Relaxed structures: P63/mmc SrIn2P2(0001) on Fm-3m AgBr(100)

6 cells of SrIn2P2(0001) on 5 of AgBr(100), with [11-20] along [011]; the film is strained by −1.2% and −4.9% in the plane and +2.1% along its normal. The learned potential PET-MAD placed the film on the substrate, for up to three pairs of terminations. DFT then relaxed up to 6 Å on each side of the interface, with the rest of the substrate held and the rest of the film rigid, and the same atoms of each slab alone.

The interface (40 Ag, 40 Br, 36 In, 36 P and 18 Sr atoms), relaxed in r2SCAN+rVV10:
170
Lattice="4.0586 0 0 0 20.293 0 0 0 61.44" pbc="T T F"
Br 4.055 0.018 6.632
Br 4.055 4.076 6.632
Br 4.055 8.135 6.632
Br 4.055 12.193 6.632
Br 4.055 16.252 6.632
Ag 2.028 2.046 6.931
Ag 2.028 6.104 6.931
Ag 2.028 10.163 6.931
Ag 2.028 14.221 6.931
Ag 2.028 18.28 6.931
Ag 0.006 0.01 9.49
Ag 0.006 4.068 9.49
Ag 0.006 8.127 9.49
Ag 0.006 12.185 9.49
Ag 0.006 16.244 9.49
Br 2.035 2.041 9.705
Br 2.035 6.1 9.705
Br 2.035 10.158 9.705
Br 2.035 14.217 9.705
Br 2.035 18.276 9.705
Br 0 0 12.523
Ag 2.029 2.029 12.523
Br 0 4.059 12.523
Ag 2.029 6.088 12.523
Br 0 8.117 12.523
Ag 2.029 10.146 12.523
Br 0 12.176 12.523
Ag 2.029 14.205 12.523
Br 0 16.234 12.523
Ag 2.029 18.264 12.523
Ag 0 0 15.393
Br 2.029 2.029 15.393
Ag 0 4.059 15.393
Br 2.029 6.088 15.393
Ag 0 8.117 15.393
Br 2.029 10.146 15.393
Ag 0 12.176 15.393
Br 2.029 14.205 15.393
Ag 0 16.234 15.393
Br 2.029 18.264 15.393
Br 0 0 18.262
Ag 2.029 2.029 18.262
Br 0 4.059 18.262
Ag 2.029 6.088 18.262
Br 0 8.117 18.262
Ag 2.029 10.146 18.262
Br 0 12.176 18.262
Ag 2.029 14.205 18.262
Br 0 16.234 18.262
Ag 2.029 18.264 18.262
Ag 0 0 21.132
Br 2.029 2.029 21.132
Ag 0 4.059 21.132
Br 2.029 6.088 21.132
Ag 0 8.117 21.132
Br 2.029 10.146 21.132
Ag 0 12.176 21.132
Br 2.029 14.205 21.132
Ag 0 16.234 21.132
Br 2.029 18.264 21.132
Ag 2.72 10.38 23.675
Ag 2.179 2.25 23.827
Br 0.087 7.98 23.909
Br 0.067 20.212 23.942
Br 0.173 12.621 24.036
Ag 2.139 6.18 24.097
Ag 2.291 14.439 24.054
Ag 2.222 18.339 24.071
Br 0.125 4.26 24.226
Br 0.452 16.382 24.681
Br 1.985 9.995 26.137
Br 2.121 2.122 26.495
Ag 0.099 0.315 26.788
Ag 0.087 4.009 27.312
Ag 0.261 16.207 27.323
Ag 4.019 8.503 27.506
Br 2.091 6.353 27.619
Br 2.134 18.925 27.638
Ag 4.049 11.26 27.709
Br 2.085 13.306 27.775
In 0.075 3.052 29.815
In 0.061 16.359 29.923
In 0.072 9.701 29.976
In 2.106 19.642 30.227
In 2.101 6.163 30.296
In 2.097 12.973 30.375
P 0.076 0.647 31.015
P 0.071 7.379 31.223
P 0.067 14.138 31.342
P 2.101 17.388 31.315
P 2.104 3.904 31.358
P 2.096 10.67 31.363
Sr 2.102 1.67 33.224
Sr 0.073 18.568 33.236
Sr 0.073 5.033 33.287
Sr 2.101 8.434 33.281
Sr 0.069 11.796 33.311
Sr 2.099 15.209 33.321
P 0.071 2.767 35.258
P 2.1 6.149 35.258
P 0.071 9.531 35.258
P 2.1 12.913 35.258
P 0.071 16.295 35.258
P 2.1 19.677 35.258
In 0.071 0.485 36.436
In 2.1 3.867 36.436
In 0.071 7.249 36.436
In 2.1 10.631 36.436
In 0.071 14.013 36.436
In 2.1 17.396 36.436
In 0.072 0.479 39.213
In 2.101 3.861 39.213
In 0.072 7.243 39.213
In 2.101 10.625 39.213
In 0.072 14.007 39.213
In 2.101 17.389 39.213
P 0.072 2.76 40.391
P 2.101 6.142 40.391
P 0.072 9.524 40.391
P 2.101 12.906 40.391
P 0.072 16.288 40.391
P 2.101 19.67 40.391
Sr 2.101 1.647 42.384
Sr 0.072 5.03 42.384
Sr 2.101 8.412 42.384
Sr 0.072 11.794 42.384
Sr 2.101 15.176 42.384
Sr 0.072 18.558 42.384
P 0.072 0.53 44.381
P 2.101 3.912 44.381
P 0.072 7.294 44.381
P 2.101 10.676 44.381
P 0.072 14.058 44.381
P 2.101 17.44 44.381
In 0.072 2.811 45.56
In 2.102 6.193 45.56
In 0.072 9.575 45.56
In 2.102 12.958 45.56
In 0.072 16.34 45.56
In 2.102 19.722 45.56
In 0.072 2.818 48.338
In 2.101 6.201 48.338
In 0.072 9.583 48.338
In 2.101 12.965 48.338
In 0.072 16.347 48.338
In 2.101 19.729 48.338
P 0.072 0.538 49.518
P 2.101 3.92 49.518
P 0.072 7.302 49.518
P 2.101 10.684 49.518
P 0.072 14.066 49.518
P 2.101 17.449 49.518
Sr 2.1 1.636 51.557
Sr 0.071 5.018 51.557
Sr 2.1 8.4 51.557
Sr 0.071 11.783 51.557
Sr 2.1 15.165 51.557
Sr 0.071 18.547 51.557
P 0.071 2.73 53.514
P 2.1 6.113 53.514
P 0.071 9.495 53.514
P 2.1 12.877 53.514
P 0.071 16.259 53.514
P 2.1 19.641 53.514
In 0.07 0.439 54.769
In 2.099 3.821 54.769
In 0.07 7.204 54.769
In 2.099 10.586 54.769
In 0.07 13.968 54.769
In 2.099 17.35 54.769

The strained slab of P63/mmc SrIn2P2(0001) alone (36 In, 36 P and 18 Sr atoms), relaxed in r2SCAN+rVV10:
90
Lattice="4.0586 0 0 0 20.293 0 0 0 38.4" pbc="T T F"
In 0.072 3.046 6.576
In 0.072 9.81 6.575
In 0.072 16.575 6.576
In 2.101 6.146 7.657
In 2.101 12.91 7.658
In 2.101 19.675 7.656
P 0.072 0.735 8.145
P 0.072 7.5 8.145
P 0.072 14.264 8.145
P 2.102 3.836 8.365
P 2.102 10.601 8.365
P 2.102 17.365 8.365
Sr 2.101 1.696 10.334
Sr 0.072 5.003 10.329
Sr 2.101 8.46 10.334
Sr 0.072 11.768 10.329
Sr 2.101 15.225 10.335
Sr 0.072 18.532 10.329
P 0.073 2.765 12.313
P 2.102 6.148 12.313
P 0.073 9.53 12.313
P 2.102 12.912 12.313
P 0.073 16.294 12.313
P 2.102 19.676 12.313
In 0.072 0.484 13.49
In 2.101 3.866 13.49
In 0.072 7.248 13.49
In 2.101 10.63 13.49
In 0.072 14.012 13.49
In 2.101 17.395 13.49
In 0.073 0.478 16.267
In 2.102 3.86 16.267
In 0.073 7.242 16.267
In 2.102 10.624 16.267
In 0.073 14.006 16.267
In 2.102 17.388 16.267
P 0.073 2.758 17.445
P 2.103 6.141 17.445
P 0.073 9.523 17.445
P 2.103 12.905 17.445
P 0.073 16.287 17.445
P 2.103 19.669 17.445
Sr 2.103 1.646 19.439
Sr 0.073 5.029 19.439
Sr 2.103 8.411 19.439
Sr 0.073 11.793 19.439
Sr 2.103 15.175 19.439
Sr 0.073 18.557 19.439
P 0.073 0.528 21.435
P 2.103 3.911 21.435
P 0.073 7.293 21.435
P 2.103 10.675 21.435
P 0.073 14.057 21.435
P 2.103 17.439 21.435
In 0.074 2.81 22.614
In 2.103 6.192 22.614
In 0.074 9.574 22.614
In 2.103 12.957 22.614
In 0.074 16.339 22.614
In 2.103 19.721 22.614
In 0.073 2.817 25.393
In 2.103 6.2 25.393
In 0.073 9.582 25.393
In 2.103 12.964 25.393
In 0.073 16.346 25.393
In 2.103 19.728 25.393
P 0.073 0.537 26.572
P 2.102 3.919 26.572
P 0.073 7.301 26.572
P 2.102 10.683 26.572
P 0.073 14.065 26.572
P 2.102 17.448 26.572
Sr 2.102 1.635 28.611
Sr 0.072 5.017 28.611
Sr 2.102 8.399 28.611
Sr 0.072 11.782 28.611
Sr 2.102 15.164 28.611
Sr 0.072 18.546 28.611
P 0.072 2.729 30.568
P 2.101 6.111 30.568
P 0.072 9.493 30.568
P 2.101 12.876 30.568
P 0.072 16.258 30.568
P 2.101 19.64 30.568
In 0.071 0.438 31.823
In 2.1 3.82 31.823
In 0.071 7.202 31.823
In 2.1 10.585 31.823
In 0.071 13.967 31.823
In 2.1 17.349 31.823
